Relaxed surfaces of AsCuLi4Ga2S8 (P-42m)

Miller indices refer to the conventional cell with roughly a = 5.2 Å, c = 11.4 Å. A slab's termination, or an adsorbate's site, needn't be the most stable one. Unless it was free, the lattice is the bulk crystal's, which may come from another functional.

A (001) slab (1 As, 1 Cu, 2 Ga, 4 Li and 8 S atoms), relaxed in r2SCAN+rVV10 with the first 6 atoms held:
16
Lattice="5.2239 0 0 0 5.2239 0 0 0 25.4128" pbc="T T F"
S 1.311 1.311 11.281
S 3.913 3.913 11.281
Li 2.612 0 12.784
Li 0 2.612 12.784
S 3.957 1.267 14.283
S 1.267 3.957 14.283
Li 2.612 0 7.557
S 4.023 1.403 8.561
S 1.201 3.821 8.561
Ga 0 0 9.931
Ga 2.612 2.612 9.916
As 0 0 15.56
Cu 2.612 2.612 15.598
S 1.375 1.108 16.869
S 3.849 4.116 16.869
Li 0 2.612 17.773

A (101) slab (6 As, 6 Cu, 12 Ga, 24 Li and 48 S atoms), relaxed in r2SCAN+rVV10:
96
Lattice="10.4479 0 0 0 12.4244 0 0 0 28.3592" pbc="T T F"
S 1.002 9.588 7.524
S 3.092 2.72 7.62
S 6.283 9.645 7.563
S 9.108 3.368 7.653
Cu 2.611 10.912 7.864
Li 0.565 1.541 7.984
Li 5.102 1.686 8.069
Li 2.571 7.905 8.215
Li 7.675 7.852 8.216
S 6.516 5.873 8.618
S 9.436 12.119 8.673
S 4.148 12.036 8.779
S 1.562 5.821 8.977
Ga 0.021 4.216 9.14
Ga 7.527 4.063 9.199
As 5.334 10.209 9.349
Ga 2.953 3.984 9.381
As 10.425 10.342 9.354
S 6.467 2.216 9.98
S 3.955 8.592 10.032
S 9.15 8.636 9.961
S 1.179 2.473 10.238
Li 2.592 0.412 10.426
Li 7.955 0.361 10.416
Li 5.319 6.64 10.459
Li 0.053 6.816 10.667
S 9.128 4.7 11.05
S 1.314 10.892 11.051
S 6.58 10.902 11.052
S 4.069 4.697 11.197
Ga 5.276 2.884 11.813
Cu 2.634 9.182 11.807
Cu 7.879 9.167 11.802
Ga 10.325 2.944 12.044
S 3.839 1.178 12.363
S 6.486 7.45 12.421
S 9.09 1.105 12.476
S 1.3 7.448 12.525
Li 5.18 11.639 12.802
Li 2.63 5.519 12.959
Li 7.827 5.597 12.972
Li 0.065 11.629 12.96
S 6.6 3.584 13.55
S 3.967 9.746 13.587
S 9.206 9.734 13.588
S 1.254 3.67 13.689
Ga 2.578 1.869 14.135
As 5.244 8.027 14.142
Ga 7.802 1.77 14.224
As 0.02 8.036 14.217
S 6.478 12.393 14.67
S 1.376 0.055 14.809
S 3.982 6.329 14.771
S 9.191 6.317 14.772
Li 5.289 4.434 15.4
Li 2.603 10.466 15.387
Li 7.854 10.544 15.4
Li 10.404 4.424 15.557
S 6.524 8.615 15.834
S 3.866 2.534 15.883
S 1.262 8.613 15.938
S 9.063 2.461 15.997
Ga 5.101 0.695 16.316
Ga 0.052 0.755 16.547
Cu 2.655 6.896 16.557
Cu 7.858 6.881 16.552
S 9.293 11.366 17.162
S 1.356 5.161 17.308
S 6.538 5.171 17.308
S 3.904 11.363 17.309
Li 5.277 9.247 17.693
Li 7.815 3.226 17.933
Li 2.731 3.278 17.943
Li 0.096 9.423 17.9
S 6.403 1.166 18.121
S 9.179 7.471 18.327
S 1.243 1.423 18.38
S 3.926 7.427 18.398
As 5.201 5.721 19.005
As 0.11 5.854 19.01
Ga 8.177 12.079 18.978
Ga 5.245 11.847 19.219
Ga 2.304 12 19.16
S 6.786 10.242 19.383
S 9.372 4.027 19.58
S 4.212 3.944 19.686
S 1.292 10.19 19.741
Li 2.451 8.211 20.144
Li 7.795 8.158 20.144
Li 10.325 1.953 20.291
Li 5.789 2.097 20.375
Cu 7.835 5.151 20.495
S 3.884 0.271 20.706
S 8.316 0.919 20.739
S 1.059 6.418 20.796
S 6.226 6.475 20.836

A (001) slab (1 As, 1 Cu, 2 Ga, 4 Li and 8 S atoms), relaxed in r2SCAN+rVV10 with the first 8 atoms held:
16
Lattice="5.2239 0 0 0 5.2239 0 0 0 23.9143" pbc="T T F"
S 1.267 1.267 9.632
S 3.957 3.957 9.632
Li 2.612 0 11.13
Li 0 2.612 11.13
S 3.913 1.311 12.634
S 1.311 3.913 12.634
Ga 0 0 13.987
Ga 2.612 2.612 13.987
S 3.969 1.255 7.051
S 1.255 3.969 7.051
As 0 0 8.271
Cu 2.612 2.612 8.299
S 1.304 1.304 15.402
S 3.92 3.92 15.402
Li 2.612 0 16.795
Li 0 2.612 16.795

A (102) slab (3 As, 3 Cu, 6 Ga, 12 Li and 24 S atoms), relaxed in r2SCAN+rVV10 with the first 16 atoms held:
48
Lattice="5.2239 0 0 0 15.3699 0 0 0 23.893" pbc="T T F"
S 3.913 2.467 10.918
S 3.957 10.068 10.901
Li 0 12.082 10.933
Ga 0 0.583 10.96
Li 0 4.454 10.986
S 3.957 6.467 11.018
As 0 8.268 10.96
S 3.913 14.069 11.001
S 1.311 0.684 12.842
S 1.267 8.346 12.759
Li 2.612 10.306 12.849
Li 2.612 2.678 12.902
Cu 2.612 6.492 12.875
S 1.311 12.3 12.909
Ga 2.612 14.177 12.875
S 1.267 4.638 12.992
S 4 6.077 6.872
S 3.993 13.65 6.921
As 5.202 11.836 7.037
S 3.819 2.35 7.126
Li 5.129 0.328 7.172
S 3.768 10.168 7.196
Li 5.028 8.13 7.282
Ga 4.874 4.274 7.597
Li 2.708 6.303 8.886
S 1.248 11.972 8.93
Li 2.691 13.856 8.922
Ga 2.593 2.315 9.047
S 1.299 0.463 9.073
S 1.378 4.269 9.052
Cu 2.54 10.172 9.105
S 1.263 8.228 9.162
S 3.94 6.528 14.736
As 5.208 4.745 14.779
S 3.98 10.479 14.794
Ga 5.204 12.439 14.768
S 3.913 14.293 14.765
S 3.977 2.897 14.877
Li 0.11 8.458 14.942
Li 0.17 0.864 15.006
Ga 2.27 10.486 16.242
Cu 2.243 2.881 16.26
S 1.121 4.776 16.641
Li 2.615 6.654 16.669
S 1.152 12.35 16.728
Li 2.592 14.221 16.734
S 1.692 0.935 16.801
S 1.459 8.631 16.897

A (110) slab (6 As, 6 Cu, 12 Ga, 24 Li and 48 S atoms), relaxed in r2SCAN+rVV10 with the first 48 atoms held:
96
Lattice="11.2728 0 0 0 14.7755 0 0 0 25.2848" pbc="T T F"
S 1.281 0 10.716
S 1.281 7.388 10.716
S 6.99 0 10.779
Li 2.779 1.847 10.771
Li 8.494 1.847 10.771
S 1.281 3.694 10.827
S 6.99 3.694 10.764
Li 2.779 5.541 10.771
Li 8.494 5.541 10.771
S 6.99 7.388 10.779
Li 2.779 9.235 10.771
Li 8.494 9.235 10.771
S 1.281 11.082 10.827
S 6.99 11.082 10.764
Li 2.779 12.929 10.771
Li 8.494 12.929 10.771
Cu 0 0 12.618
Ga 5.636 0 12.618
S 4.283 1.839 12.618
S 9.992 1.903 12.618
As 0 3.694 12.618
Ga 5.636 3.694 12.618
S 4.283 5.548 12.618
S 9.992 5.485 12.618
Cu 0 7.388 12.618
Ga 5.636 7.388 12.618
S 4.283 9.227 12.618
S 9.992 9.29 12.618
As 0 11.082 12.618
Ga 5.636 11.082 12.618
S 4.283 12.936 12.618
S 9.992 12.873 12.618
S 1.281 3.694 14.41
S 1.281 11.082 14.41
S 1.281 0 14.521
S 6.99 0 14.458
Li 2.779 1.847 14.465
Li 8.494 1.847 14.465
S 6.99 3.694 14.473
Li 2.779 5.541 14.465
Li 8.494 5.541 14.465
S 1.281 7.388 14.521
S 6.99 7.388 14.458
Li 2.779 9.235 14.465
Li 8.494 9.235 14.465
S 6.99 11.082 14.473
Li 2.779 12.929 14.465
Li 8.494 12.929 14.465
Li 8.781 1.807 7.027
S 6.628 0.794 7.051
S 6.723 2.921 7.098
S 6.991 7.212 7.11
Li 8.129 9.238 7.175
S 7.164 11.355 7.222
Li 8.254 5.349 7.321
Li 8.123 13.416 7.451
As 0.217 7.413 8.746
As 0.298 14.752 8.737
S 4.25 5.508 8.804
S 10.034 5.617 8.827
Ga 5.612 7.394 8.841
S 10.01 9.155 8.793
S 4.29 9.273 8.817
Ga 5.657 11.121 8.834
S 4.256 12.98 8.795
S 10.04 13.045 8.785
S 10.084 1.72 8.869
S 4.037 1.883 8.911
Ga 5.421 0.108 9.027
Ga 5.455 3.626 9.02
Cu 10.942 3.695 9.297
Cu 10.923 11.089 9.297
Cu 10.944 3.694 15.984
Cu 10.945 11.083 15.983
S 3.418 3.692 16.216
S 3.42 11.083 16.217
Ga 5.658 3.696 16.323
Ga 5.662 11.079 16.319
As 0.143 0 16.402
As 0.142 7.388 16.402
S 10.065 1.751 16.599
S 10.066 5.637 16.601
Ga 6.267 7.389 16.552
S 10.067 9.138 16.601
S 10.066 13.026 16.599
Ga 6.261 14.774 16.554
Li 3.345 1.8 17.653
S 5.928 1.829 17.698
Li 3.347 5.588 17.651
S 5.926 5.56 17.701
Li 3.346 9.189 17.651
S 5.923 9.214 17.702
S 5.925 12.947 17.701
Li 3.344 12.974 17.653
S 1.715 0.001 17.939
S 1.717 7.387 17.937

A (103) slab (8 As, 8 Cu, 16 Ga, 32 Li and 64 S atoms), relaxed in r2SCAN+rVV10 with the first 48 atoms held:
128
Lattice="10.4479 0 0 0 19.305 0 0 0 26.3809" pbc="T T F"
Li 0 10.326 11.191
Li 5.224 10.326 11.191
Li 2.612 0.719 11.254
Li 7.836 0.719 11.254
S 1.267 2.622 11.731
S 6.491 2.622 11.731
S 3.913 12.26 11.652
S 9.137 12.26 11.652
Cu 2.612 4.462 11.985
Cu 7.836 4.462 11.985
Ga 0 14.115 11.985
Ga 5.224 14.115 11.985
S 1.267 6.302 12.239
S 6.491 6.302 12.239
S 3.913 15.97 12.318
S 9.137 15.97 12.318
Li 2.612 8.205 12.716
Li 7.836 8.205 12.716
Li 0 17.903 12.779
Li 5.224 17.903 12.779
S 3.957 0.566 13.21
S 9.181 0.566 13.21
S 1.311 10.148 13.171
S 6.535 10.148 13.171
As 0 2.342 13.51
As 5.224 2.342 13.51
Ga 2.612 11.994 13.51
Ga 7.836 11.994 13.51
S 3.957 4.118 13.81
S 9.181 4.118 13.81
S 1.311 13.841 13.849
S 6.535 13.841 13.849
Li 0 6.085 14.241
Li 5.224 6.085 14.241
Li 2.612 15.783 14.304
Li 7.836 15.783 14.304
S 3.913 8.019 14.702
S 9.137 8.019 14.702
S 1.267 17.686 14.781
S 6.491 17.686 14.781
Cu 2.612 0.221 15.035
Cu 7.836 0.221 15.035
Ga 0 9.874 15.035
Ga 5.224 9.874 15.035
S 1.267 2.061 15.29
S 6.491 2.061 15.29
S 3.913 11.729 15.369
S 9.137 11.729 15.369
S 1.212 18.613 7.072
S 6.436 18.613 7.072
S 4.154 12.49 7.58
S 9.378 12.49 7.58
S 1.479 3.074 7.657
S 6.703 3.074 7.657
Ga 2.229 1.076 7.886
Ga 7.453 1.076 7.886
As 4.793 10.499 7.941
As 10.017 10.499 7.941
Li 2.552 5.009 8.239
Li 7.776 5.009 8.239
Li 5.202 14.617 8.247
Li 10.426 14.617 8.247
S 3.816 16.484 8.529
S 9.04 16.484 8.529
S 1.049 6.898 8.592
S 6.272 6.898 8.592
Ga 5.183 18.265 8.896
Ga 10.407 18.265 8.896
S 1.389 10.613 9.164
S 6.612 10.613 9.164
S 3.961 0.875 9.32
S 9.185 0.875 9.32
Cu 2.284 8.612 9.38
Cu 7.508 8.612 9.38
Li 0.065 2.871 9.532
Li 5.289 2.871 9.532
Li 2.695 12.591 9.621
Li 7.919 12.591 9.621
S 1.32 14.403 10.146
S 6.543 14.403 10.146
S 3.925 4.785 10.151
S 9.149 4.785 10.151
Ga 2.632 16.281 10.432
Ga 7.856 16.281 10.432
As 5.204 6.526 10.456
As 10.428 6.526 10.456
S 3.973 8.371 10.757
S 9.197 8.371 10.757
S 1.295 18.073 10.818
S 6.519 18.073 10.818
Li 2.726 3.884 15.923
Li 7.95 3.884 15.923
Li 0.064 13.588 15.916
Li 5.288 13.588 15.916
S 1.377 5.894 16.192
S 6.601 5.894 16.192
S 3.897 15.634 16.319
S 9.121 15.634 16.319
As 5.159 17.41 16.481
As 10.383 17.41 16.481
Ga 2.592 7.806 16.565
Ga 7.816 7.806 16.565
S 1.326 9.633 16.89
S 6.55 9.633 16.89
S 3.818 19.095 16.936
S 9.042 19.095 16.936
Li 5.072 1.874 17.162
Li 10.296 1.874 17.162
Li 2.769 11.553 17.462
Li 7.993 11.553 17.462
Ga 4.877 5.649 17.624
Ga 10.1 5.649 17.624
S 3.981 3.743 17.988
S 9.205 3.743 17.988
S 0.892 12.859 18.134
S 6.116 12.859 18.134
Li 3.12 17.041 18.261
Li 8.344 17.041 18.261
S 3.835 7.457 18.447
S 9.059 7.457 18.447
Cu 0.773 14.942 18.447
Cu 5.997 14.942 18.447
S 0.765 17.073 18.556
S 5.989 17.073 18.556
Li 5.047 9.57 18.704
Li 10.271 9.57 18.704
S 4.524 11.879 19.083
S 9.748 11.879 19.083

A (211) slab (5 As, 5 Cu, 10 Ga, 20 Li and 40 S atoms), relaxed in r2SCAN+rVV10 with the first 30 atoms held:
80
Lattice="11.6811 0 0 -4.6724 11.5123 0 0 0 25.5481" pbc="T T F"
As 4.672 1.896 10.762
Ga 8.177 7.653 10.762
S 6.372 3.265 11.056
S -1.759 9.096 11.057
Li 2.336 4.855 11.342
Li 5.841 10.687 11.326
S 0.566 0.771 11.645
S 4.086 6.447 11.615
Cu 8.177 2.133 11.906
Ga 0 7.89 11.906
S 9.982 3.51 12.235
S 1.759 9.334 12.205
Li 5.841 5.092 12.485
Li -2.336 10.924 12.47
S 4.106 0.987 12.686
S 7.595 6.681 12.745
As 0 2.37 13.049
Ga 3.504 8.127 13.049
S 1.699 3.74 13.344
S 5.249 9.57 13.344
Li 9.345 5.329 13.629
Li 1.168 11.161 13.613
S 7.575 1.246 13.933
S -0.586 6.921 13.903
Cu 3.504 2.608 14.193
Ga 7.009 8.364 14.193
S 5.309 3.984 14.522
S -2.913 9.808 14.493
Li 1.168 5.566 14.773
Li 4.672 11.398 14.757
S 4.968 11.392 6.959
S -0.133 8.658 7.391
Li -0.682 11.107 7.48
S 8.069 2.884 7.568
Li 6.605 10.006 7.887
S 5.285 5.809 8.028
Li 3.953 4.034 8.148
S -2.898 10.8 8.122
Cu 6.623 1.523 8.347
As 9.585 1.458 8.349
S -0.266 2.63 8.552
S 3.211 8.691 8.605
Ga -1.977 8.807 8.667
Ga 1.28 7.775 8.832
Li 7.142 4.716 8.888
S 8.955 6.564 8.979
S 5.281 0.239 9.387
Cu 1.246 1.179 9.47
Ga 4.764 7.269 9.573
S 2.907 2.799 9.832
Li -1.135 4.565 9.854
S 6.404 8.839 9.977
Li 2.576 10.457 10.13
S 8.887 0.628 10.341
S 0.613 6.291 10.364
S 2.995 6.999 14.908
S -0.489 1.389 14.969
As 7.032 2.847 15.351
Ga -1.243 8.511 15.468
S 8.666 4.324 15.695
S 0.565 9.92 15.766
Cu -1.131 3.265 15.932
Li 4.723 5.811 15.989
Li 1.305 0.178 16.117
S 2.985 1.975 16.343
S 6.406 7.557 16.263
Ga 2.28 8.528 16.398
S 3.77 10.191 16.818
Li 4.892 0.574 16.922
S 0.417 4.493 16.873
Li 8.25 6.274 17.058
Ga 5.872 9.559 17.122
S 6.778 2.001 17.32
S -1.727 7.712 17.453
Li 9.099 0.814 17.724
As 2.106 3.412 17.831
S 3.494 5.481 18.049
S 6.805 11.288 17.955
Li 0.028 6.43 18.107
S 2.304 7.155 18.331
